Relaxed structures: P63/mmc BaAgSb(10-10) on Pm-3m Mg3NF3(100)

2 cells of BaAgSb(10-10) on 5 of Mg3NF3(100), with [1-210] along [012]; the film is strained by +1.5% and −3.5% in the plane and +0.9% along its normal. The learned potential PET-MAD placed the film on the substrate, for up to three pairs of terminations. DFT then relaxed up to 6 Å on each side of the interface, with the rest of the substrate held and the rest of the film rigid, and the same atoms of each slab alone.

The interface (24 Ag, 24 Ba, 75 F, 75 Mg, 25 N and 24 Sb atoms), relaxed in r2SCAN+rVV10:
247
Lattice="4.1812 8.3625 0 -8.3625 4.1812 0 0 0 60.48" pbc="T T F"
F -0.005 2.088 6.529
F -6.278 4.179 6.528
F -2.097 4.179 6.528
F 2.084 4.179 6.528
F -4.186 6.27 6.529
F -0.005 6.27 6.529
F -2.097 8.361 6.528
F 2.084 8.361 6.528
F -4.186 10.451 6.529
F -0.005 10.451 6.529
Mg -2.095 2.087 6.598
Mg -6.276 6.268 6.598
Mg -2.095 6.268 6.598
Mg 2.087 6.268 6.598
Mg -2.095 10.449 6.598
Mg -0.004 2.087 8.625
Mg -6.277 4.179 8.623
Mg -2.096 4.179 8.623
Mg 2.085 4.179 8.623
Mg -4.185 6.269 8.625
Mg -0.004 6.269 8.625
Mg -2.096 8.36 8.623
Mg 2.085 8.36 8.623
Mg -4.185 10.45 8.625
Mg -0.004 10.45 8.625
N -2.094 2.088 8.651
F -4.185 4.179 8.663
F -0.004 4.179 8.663
N -6.275 6.269 8.651
N -2.094 6.269 8.651
N 2.087 6.269 8.651
F -4.185 8.361 8.663
F -0.004 8.36 8.663
F 4.178 8.361 8.663
N -2.094 10.451 8.651
Mg -2.092 2.089 10.742
F -0.002 2.089 10.742
F -6.276 4.18 10.743
F -2.094 4.18 10.743
F 2.087 4.18 10.743
Mg -6.273 6.271 10.742
F -4.183 6.27 10.742
Mg -2.092 6.271 10.742
F -0.002 6.271 10.742
Mg 2.089 6.271 10.742
F -2.094 8.361 10.743
F 2.087 8.361 10.743
F -4.183 10.452 10.742
Mg -2.092 10.452 10.742
F -0.002 10.452 10.742
F 0 0 12.838
Mg -4.181 2.091 12.838
N -2.091 2.091 12.838
Mg 0 2.091 12.838
Mg -6.272 4.181 12.838
F -4.181 4.181 12.838
Mg -2.091 4.181 12.838
F 0 4.181 12.838
Mg 2.091 4.181 12.838
N -6.272 6.272 12.838
Mg -4.181 6.272 12.838
N -2.091 6.272 12.838
Mg 0 6.272 12.838
N 2.091 6.272 12.838
F -4.181 8.362 12.838
Mg -2.091 8.363 12.838
F 0 8.363 12.838
Mg 2.091 8.362 12.838
Mg -4.181 10.453 12.838
N -2.091 10.453 12.838
F -4.181 2.091 14.929
Mg -2.091 2.091 14.929
F 0 2.091 14.929
F -6.272 4.181 14.929
F -2.091 4.181 14.929
F 2.091 4.181 14.929
Mg -6.272 6.272 14.929
F -4.181 6.272 14.929
Mg -2.091 6.272 14.929
F 0 6.272 14.929
Mg 2.091 6.272 14.929
F -2.091 8.363 14.929
F 2.091 8.362 14.929
F -4.181 10.453 14.929
Mg -2.091 10.453 14.929
F 0 0 17.019
Mg -4.181 2.091 17.019
N -2.091 2.091 17.019
Mg 0 2.091 17.019
Mg -6.272 4.181 17.019
F -4.181 4.181 17.019
Mg -2.091 4.181 17.019
F 0 4.181 17.019
Mg 2.091 4.181 17.019
N -6.272 6.272 17.019
Mg -4.181 6.272 17.019
N -2.091 6.272 17.019
Mg 0 6.272 17.019
N 2.091 6.272 17.019
F -4.181 8.362 17.019
Mg -2.091 8.363 17.019
F 0 8.363 17.019
Mg 2.091 8.362 17.019
Mg -4.181 10.453 17.019
N -2.091 10.453 17.019
F -4.181 2.091 19.11
Mg -2.091 2.091 19.11
F 0 2.091 19.11
F -6.272 4.181 19.11
F -2.091 4.181 19.11
F 2.091 4.181 19.11
Mg -6.272 6.272 19.11
F -4.181 6.272 19.11
Mg -2.091 6.272 19.11
F 0 6.272 19.11
Mg 2.091 6.272 19.11
F -2.091 8.363 19.11
F 2.091 8.362 19.11
F -4.181 10.453 19.11
Mg -2.091 10.453 19.11
F 0 0 21.224
Mg -4.181 2.091 21.197
N -2.091 2.09 21.205
Mg -0.001 2.093 21.211
Mg -6.271 4.184 21.217
F -4.18 4.183 21.204
Mg -2.091 4.182 21.208
F -0.002 4.184 21.214
Mg 2.091 4.181 21.222
N -6.271 6.274 21.214
Mg -4.182 6.272 21.211
N -2.091 6.272 21.211
Mg 0.001 6.272 21.211
N 2.09 6.27 21.214
F -4.18 8.36 21.213
Mg -2.09 8.362 21.208
F -0.001 8.361 21.204
Mg 2.089 8.36 21.217
Mg -4.18 10.451 21.211
N -2.09 10.454 21.205
F -4.181 2.091 23.299
Mg -2.118 2.088 23.297
F 0 2.119 23.304
F -6.236 4.187 23.317
F -2.109 4.19 23.306
F 2.09 4.181 23.343
Mg -6.269 6.284 23.316
F -4.189 6.27 23.334
Mg -2.09 6.272 23.309
F 0.008 6.274 23.333
Mg 2.087 6.261 23.315
F -2.073 8.354 23.307
F 2.056 8.358 23.316
F -4.181 10.425 23.304
Mg -2.064 10.457 23.298
F 0 0.001 25.251
Mg -4.181 2.091 25.448
N -2.113 2.112 25.382
Mg -0.049 2.085 25.365
Mg -2.095 4.186 25.414
N -6.276 6.261 25.411
Mg -4.169 6.278 25.443
N -2.091 6.272 25.409
Mg -0.012 6.267 25.443
N 2.095 6.284 25.41
Mg -2.086 8.358 25.415
N -2.068 10.433 25.383
Mg -4.133 10.461 25.364
Mg -6.297 4.149 25.472
F 0.001 4.189 25.521
F -4.182 8.356 25.525
Mg 2.115 8.397 25.472
Mg 2.091 4.182 25.589
F -4.193 4.196 25.655
F 0.012 8.349 25.655
Ag -6.85 6.104 27.644
Ag 2.661 6.448 27.644
Sb -0.009 0.007 28.801
Sb 2.079 4.188 28.975
Ba -1.033 3.11 30.184
Ba -3.168 9.447 30.185
Ba -5.252 5.234 30.409
Ba 1.051 7.323 30.407
Ag -0.009 0.006 31.589
Sb -4.191 2.097 31.572
Sb -2.1 6.279 31.563
Ag 2.081 4.188 31.718
Sb 1 2.089 33.079
Ag -3.119 4.179 33.078
Ag -1.083 8.378 33.078
Sb -5.202 10.468 33.079
Ba -2.101 1.054 34.47
Ba -6.282 3.141 34.472
Ba -0.011 5.235 34.47
Ba -4.192 7.322 34.472
Ag 1.035 2.097 35.857
Sb -3.143 4.189 35.879
Ag 3.126 6.278 35.857
Sb -1.053 8.37 35.879
Sb -0.009 0.006 37.298
Ag -4.19 2.098 37.32
Sb 2.082 4.188 37.298
Ag -2.1 6.279 37.32
Ba -1.056 3.144 38.705
Ba -5.237 5.231 38.707
Ba 1.035 7.325 38.705
Ba -3.146 9.413 38.707
Ag -0.01 0.006 40.092
Sb -4.189 2.099 40.114
Ag 2.08 4.188 40.092
Sb -2.098 6.28 40.114
Sb 1.037 2.097 41.533
Sb 3.127 6.278 41.533
Ag -3.145 4.189 41.555
Ag -1.055 8.37 41.555
Ba -2.101 1.054 42.94
Ba -6.282 3.141 42.941
Ba -0.011 5.235 42.94
Ba -4.192 7.322 42.941
Ag 1.035 2.097 44.326
Sb -3.143 4.189 44.349
Ag 3.126 6.278 44.326
Sb -1.053 8.37 44.349
Sb -0.009 0.006 45.768
Ag -4.19 2.098 45.789
Sb 2.082 4.188 45.768
Ag -2.1 6.279 45.789
Ba -1.056 3.144 47.174
Ba -5.237 5.231 47.176
Ba 1.035 7.325 47.174
Ba -3.146 9.413 47.176
Ag -0.004 0.006 48.549
Ag 2.087 4.188 48.549
Sb -4.187 2.097 48.585
Sb -2.097 6.278 48.585
Ag -3.151 4.191 50.014
Ag -1.06 8.372 50.014
Sb 1.04 2.099 50.08
Sb 3.13 6.28 50.08
Ba -2.102 1.056 51.329
Ba -6.279 3.138 51.332
Ba -0.011 5.238 51.329
Ba -4.188 7.32 51.332
Sb -3.134 4.193 52.798
Sb -1.043 8.374 52.798
Ag -4.189 2.105 53.97
Ag -2.098 6.286 53.97

The strained slab of P63/mmc BaAgSb(10-10) alone (24 Ag, 24 Ba and 24 Sb atoms), relaxed in r2SCAN+rVV10:
72
Lattice="4.1812 8.3625 0 -8.3625 4.1812 0 0 0 40.32" pbc="T T F"
Ag 1.02 2.106 7.061
Ag 3.108 6.289 7.062
Sb -0.008 0.007 8.206
Sb 2.077 4.191 8.204
Ba -1.052 3.139 9.638
Ba -5.254 5.244 9.637
Ba 1.04 7.322 9.64
Ba -3.164 9.423 9.636
Sb -4.198 2.101 10.922
Sb -2.107 6.282 10.922
Ag -0.017 0.011 10.972
Ag 2.072 4.193 10.971
Sb 1.029 2.101 12.407
Ag -3.152 4.191 12.423
Sb 3.12 6.282 12.407
Ag -1.062 8.372 12.422
Ba -2.109 1.057 13.809
Ba -6.289 3.144 13.811
Ba -0.018 5.239 13.809
Ba -4.199 7.326 13.811
Ag 1.028 2.101 15.196
Sb -3.151 4.193 15.218
Ag 3.118 6.282 15.196
Sb -1.06 8.374 15.218
Sb -0.016 0.01 16.637
Sb 2.075 4.191 16.637
Ag -4.198 2.102 16.659
Ag -2.107 6.283 16.659
Ba -1.063 3.148 18.044
Ba -5.244 5.235 18.046
Ba 1.027 7.329 18.044
Ba -3.154 9.416 18.046
Ag -0.017 0.01 19.431
Ag 2.073 4.191 19.431
Sb -4.196 2.102 19.453
Sb -2.105 6.284 19.453
Sb 1.029 2.101 20.872
Ag -3.152 4.193 20.894
Sb 3.12 6.282 20.872
Ag -1.062 8.374 20.894
Ba -2.109 1.057 22.278
Ba -6.289 3.144 22.28
Ba -0.018 5.239 22.278
Ba -4.199 7.326 22.28
Ag 1.028 2.101 23.665
Sb -3.151 4.193 23.688
Ag 3.118 6.282 23.665
Sb -1.06 8.374 23.688
Sb -0.016 0.01 25.106
Ag -4.198 2.102 25.128
Sb 2.075 4.191 25.106
Ag -2.107 6.283 25.128
Ba -1.063 3.148 26.513
Ba -5.244 5.235 26.515
Ba 1.027 7.329 26.513
Ba -3.154 9.416 26.515
Ag -0.011 0.01 27.887
Sb -4.195 2.101 27.924
Ag 2.08 4.191 27.887
Sb -2.104 6.282 27.924
Sb 1.032 2.103 29.418
Ag -3.158 4.194 29.353
Sb 3.123 6.284 29.418
Ag -1.068 8.376 29.353
Ba -2.109 1.06 30.668
Ba -6.286 3.142 30.671
Ba -0.019 5.241 30.668
Ba -4.195 7.323 30.671
Sb -3.141 4.197 32.137
Sb -1.051 8.378 32.137
Ag -4.196 2.109 33.308
Ag -2.106 6.29 33.308

The interface (24 Ag, 24 Ba, 75 F, 75 Mg, 25 N and 24 Sb atoms), relaxed in r2SCAN+rVV10:
247
Lattice="4.1812 8.3625 0 -8.3625 4.1812 0 0 0 60.48" pbc="T T F"
F -4.186 4.178 6.519
F -0.005 4.178 6.519
F -4.186 8.36 6.519
F -0.005 8.36 6.519
F 4.177 8.36 6.519
Mg -0.005 2.087 6.729
Mg -6.277 4.178 6.729
Mg -2.096 4.178 6.729
Mg 2.086 4.178 6.729
Mg -4.186 6.269 6.729
Mg -0.005 6.269 6.729
Mg -2.096 8.359 6.729
Mg 2.086 8.359 6.729
Mg -4.186 10.45 6.729
Mg -0.005 10.45 6.729
N -2.096 2.088 6.767
N -6.277 6.269 6.767
N -2.096 6.269 6.767
N 2.085 6.269 6.767
N -2.096 10.45 6.767
Mg -2.095 2.088 8.859
F -0.003 2.087 8.866
F -6.277 4.179 8.866
F -2.095 4.179 8.866
F 2.086 4.179 8.866
Mg -6.276 6.269 8.859
F -4.184 6.269 8.866
Mg -2.095 6.269 8.859
F -0.003 6.269 8.866
Mg 2.086 6.269 8.859
F -2.096 8.36 8.866
F 2.086 8.36 8.866
F -4.184 10.45 8.866
F -0.003 10.45 8.866
Mg -2.095 10.45 8.859
F 0 0 10.972
N -2.091 2.09 10.968
Mg -0.001 2.089 10.961
Mg -6.272 4.18 10.96
F -4.182 4.181 10.972
Mg -2.091 4.18 10.96
F 0 4.181 10.972
Mg 2.09 4.18 10.96
N -6.272 6.271 10.968
Mg -4.182 6.27 10.961
N -2.091 6.271 10.968
Mg -0.001 6.27 10.961
N 2.09 6.271 10.968
F -4.182 8.362 10.972
Mg -2.091 8.361 10.96
F 0 8.362 10.972
Mg 2.091 8.361 10.96
Mg -4.182 10.451 10.961
N -2.091 10.452 10.968
Mg -0.001 10.451 10.961
F -4.181 2.091 13.063
Mg -2.091 2.091 13.063
F 0 2.091 13.063
F -6.272 4.181 13.063
F -2.091 4.181 13.063
F 2.091 4.181 13.063
Mg -6.272 6.272 13.063
F -4.181 6.272 13.063
Mg -2.091 6.272 13.063
F 0 6.272 13.063
Mg 2.091 6.272 13.063
F -2.091 8.363 13.063
F 2.091 8.362 13.063
F -4.181 10.453 13.063
Mg -2.091 10.453 13.063
F 0 0 15.154
Mg -4.181 2.091 15.154
N -2.091 2.091 15.154
Mg 0 2.091 15.154
Mg -6.272 4.181 15.154
F -4.181 4.181 15.154
Mg -2.091 4.181 15.154
F 0 4.181 15.154
Mg 2.091 4.181 15.154
N -6.272 6.272 15.154
Mg -4.181 6.272 15.154
N -2.091 6.272 15.154
Mg 0 6.272 15.154
N 2.091 6.272 15.154
F -4.181 8.362 15.154
Mg -2.091 8.363 15.154
F 0 8.363 15.154
Mg 2.091 8.362 15.154
Mg -4.181 10.453 15.154
N -2.091 10.453 15.154
F -4.181 2.091 17.244
Mg -2.091 2.091 17.244
F 0 2.091 17.244
F -6.272 4.181 17.244
F -2.091 4.181 17.244
F 2.091 4.181 17.244
Mg -6.272 6.272 17.244
F -4.181 6.272 17.244
Mg -2.091 6.272 17.244
F 0 6.272 17.244
Mg 2.091 6.272 17.244
F -2.091 8.363 17.244
F 2.091 8.362 17.244
F -4.181 10.453 17.244
Mg -2.091 10.453 17.244
F 0 0 19.335
Mg -4.181 2.091 19.335
N -2.091 2.091 19.335
Mg 0 2.091 19.335
Mg -6.272 4.181 19.335
F -4.181 4.181 19.335
Mg -2.091 4.181 19.335
F 0 4.181 19.335
Mg 2.091 4.181 19.335
N -6.272 6.272 19.335
Mg -4.181 6.272 19.335
N -2.091 6.272 19.335
Mg 0 6.272 19.335
N 2.091 6.272 19.335
F -4.181 8.362 19.335
Mg -2.091 8.363 19.335
F 0 8.363 19.335
Mg 2.091 8.362 19.335
Mg -4.181 10.453 19.335
N -2.091 10.453 19.335
Mg -2.09 2.089 21.429
F -0.002 2.091 21.437
F -6.274 4.18 21.445
F -2.09 4.177 21.433
F 2.089 4.186 21.434
Mg -6.28 6.275 21.433
F -4.183 6.271 21.435
Mg -2.086 6.27 21.429
F 0.001 6.273 21.433
Mg 2.091 6.275 21.428
F -2.089 8.363 21.442
F 2.09 8.364 21.435
F -4.178 10.456 21.443
Mg -2.089 10.451 21.441
F -0.003 10.451 21.443
N -2.087 2.088 23.523
Mg -6.274 4.186 23.543
F -4.182 4.179 23.511
Mg -2.091 4.176 23.53
F -0.001 4.183 23.533
Mg 2.091 4.189 23.532
N -6.279 6.287 23.532
Mg -4.184 6.272 23.523
N -2.085 6.261 23.521
Mg -0.005 6.273 23.541
N 2.083 6.278 23.52
F -4.182 8.365 23.51
Mg -2.092 8.356 23.546
F 0 8.363 23.535
Mg 2.091 8.365 23.535
F 4.179 8.362 23.53
Mg -4.185 2.093 23.556
Mg 0.004 2.092 23.554
N -2.09 10.449 23.558
Mg -4.178 10.451 23.552
Mg -2.085 2.087 25.561
F -6.285 4.218 25.597
Mg -2.103 6.215 25.578
Mg -6.26 6.338 25.603
F -4.172 6.285 25.563
Mg 2.07 6.292 25.557
F -2.108 8.312 25.643
F -4.225 10.404 25.644
Mg -2.076 10.436 25.645
F -4.149 2.113 25.666
F -0.008 2.1 25.698
F -2.097 4.16 25.672
F 2.107 4.22 25.675
F -0.003 6.267 25.696
F 2.092 8.364 25.675
Ag -3.73 8.517 27.575
Ag -5.394 4.14 27.814
Sb -4.462 6.334 28.877
Sb -2.425 10.439 28.903
Ba -1.372 7.357 30.238
Ba -3.463 3.179 30.345
Ba -7.618 5.248 30.25
Ba -5.525 9.425 30.342
Sb -0.316 4.212 31.579
Ag -4.511 6.312 31.636
Sb 1.777 8.395 31.574
Ag -2.401 10.482 31.663
Ag -1.351 2.116 33.081
Sb -5.549 4.222 33.072
Ag 0.718 6.31 33.078
Sb -3.439 8.383 33.075
Ba -2.406 5.256 34.471
Ba -6.587 7.35 34.469
Ba -0.315 9.437 34.471
Ba -4.497 11.532 34.469
Sb -1.357 2.123 35.878
Ag -5.541 4.213 35.856
Sb 0.733 6.305 35.878
Ag -3.451 8.394 35.856
Ag -0.314 4.214 37.319
Sb -4.495 6.303 37.297
Ag 1.777 8.395 37.319
Sb -2.404 10.484 37.297
Ba -3.451 3.166 38.705
Ba -7.633 5.26 38.703
Ba -1.36 7.347 38.705
Ba -5.542 9.441 38.703
Sb -0.312 4.214 40.112
Ag -4.496 6.303 40.09
Sb 1.779 8.395 40.112
Ag -2.405 10.485 40.09
Sb -5.54 4.213 41.532
Sb -3.449 8.394 41.532
Ag -1.359 2.123 41.553
Ag 0.731 6.304 41.553
Ba -2.406 5.256 42.94
Ba -6.587 7.35 42.938
Ba -0.315 9.437 42.94
Ba -4.497 11.532 42.938
Sb -1.357 2.123 44.347
Ag -5.541 4.213 44.325
Sb 0.733 6.305 44.347
Ag -3.451 8.394 44.325
Ag -0.314 4.214 45.788
Sb -4.495 6.303 45.766
Ag 1.777 8.395 45.788
Sb -2.404 10.484 45.766
Ba -3.451 3.166 47.175
Ba -7.633 5.26 47.173
Ba -1.36 7.347 47.175
Ba -5.542 9.441 47.173
Ag -4.489 6.303 48.547
Ag -2.399 10.484 48.547
Sb -0.311 4.213 48.583
Sb 1.78 8.394 48.583
Ag -1.365 2.125 50.013
Ag 0.726 6.306 50.013
Sb -5.537 4.215 50.078
Sb -3.446 8.396 50.078
Ba -2.402 5.254 51.331
Ba -6.588 7.353 51.328
Ba -0.312 9.435 51.331
Ba -4.497 11.534 51.328
Sb -1.348 2.127 52.797
Sb 0.743 6.309 52.797
Ag -0.312 4.221 53.968
Ag 1.778 8.402 53.968
